Relaxed crystal structures

MgRe2N4 (Pnnm), relaxed in r2SCAN+rVV10:
{"group": "Pnnm", "cell": {"a": 10.883, "b": 4.829, "c": 2.824}, "sites": [["Mg", "2a", 0, 0, 0], ["Re", "4g", 0.2429, 0.6538, 0], ["N", "4g", 0.1391, 0.3106, 0], ["N", "4g", 0.3689, 0.3326, 0]]}

ZrW2N4 (Pnnm), relaxed in r2SCAN+rVV10:
{"group": "Pnnm", "cell": {"a": 10.784, "b": 4.965, "c": 2.967}, "sites": [["Zr", "2a", 0, 0, 0], ["W", "4g", 0.2448, 0.6529, 0], ["N", "4g", 0.1376, 0.3146, 0], ["N", "4g", 0.3723, 0.3234, 0]]}

Zr2N2Te (P-3m1), relaxed in r2SCAN+rVV10:
{"group": "P-3m1", "cell": {"a": 3.687, "c": 7.066}, "sites": [["Zr", "2d", "1/3", "2/3", 0.1808], ["N", "2d", "1/3", "2/3", 0.8746], ["Te", "1b", 0, 0, 0.5]]}

Zr2N2Te (Pnma), relaxed in r2SCAN+rVV10:
{"group": "Pnma", "cell": {"a": 8.984, "b": 3.611, "c": 10.028}, "sites": [["Te", "4c", 0.2488, 0.25, 0.3165], ["N", "4c", 0.0459, 0.25, 0.6085], ["N", "4c", 0.1024, 0.25, 0.0467], ["Zr", "4c", 0.4835, 0.25, 0.6405], ["Zr", "4c", 0.3573, 0.25, 0.0394]]}

Zr2N2Te (C2/c), relaxed in r2SCAN+rVV10:
{"group": "C2/c", "cell": {"a": 13.119, "b": 4.053, "c": 7.352, "beta": 106.31}, "sites": [["Zr", "8f", 0.1783, -0.0011, 0.0892], ["N", "8f", 0.2637, 0.0016, 0.3818], ["Te", "4e", 0, 0.7699, 0.25]]}

Zr2N2Te (P21/m), relaxed in r2SCAN+D4:
{"group": "P2_1/m", "cell": {"a": 6.516, "b": 3.969, "c": 7.367, "beta": 106.22}, "sites": [["Zr", "2e", 0.3512, 0.25, 0.0867], ["Zr", "2e", 0.3505, 0.25, 0.5894], ["N", "2e", 0.5206, 0.25, 0.8779], ["N", "2e", 0.5174, 0.25, 0.3814], ["Te", "2e", 0.9645, 0.25, 0.2404]]}

Zr2N2Po (P21/m), relaxed in r2SCAN+rVV10:
{"group": "P2_1/m", "cell": {"a": 6.639, "b": 3.996, "c": 7.411, "beta": 106.03}, "sites": [["Zr", "2e", 0.3559, 0.25, 0.0876], ["Zr", "2e", 0.3559, 0.25, 0.5908], ["N", "2e", 0.521, 0.25, 0.8783], ["N", "2e", 0.5171, 0.25, 0.3811], ["Po", "2e", 0.9637, 0.25, 0.2405]]}

Zr2N2Po (Pnma), relaxed in r2SCAN+rVV10:
{"group": "Pnma", "cell": {"a": 12.759, "b": 3.996, "c": 7.41}, "sites": [["Zr", "4c", 0.9279, 0.25, 0.1234], ["Zr", "4c", 0.928, 0.25, 0.6266], ["N", "4c", 0.0106, 0.25, 0.8732], ["N", "4c", 0.0084, 0.25, 0.3768], ["Po", "4c", 0.7318, 0.25, 0.3734]]}

Zr2N2Po (P-3m1), relaxed in r2SCAN+rVV10:
{"group": "P-3m1", "cell": {"a": 3.7, "c": 7.285}, "sites": [["Zr", "2d", "1/3", "2/3", 0.1726], ["N", "2d", "1/3", "2/3", 0.8763], ["Po", "1b", 0, 0, 0.5]]}
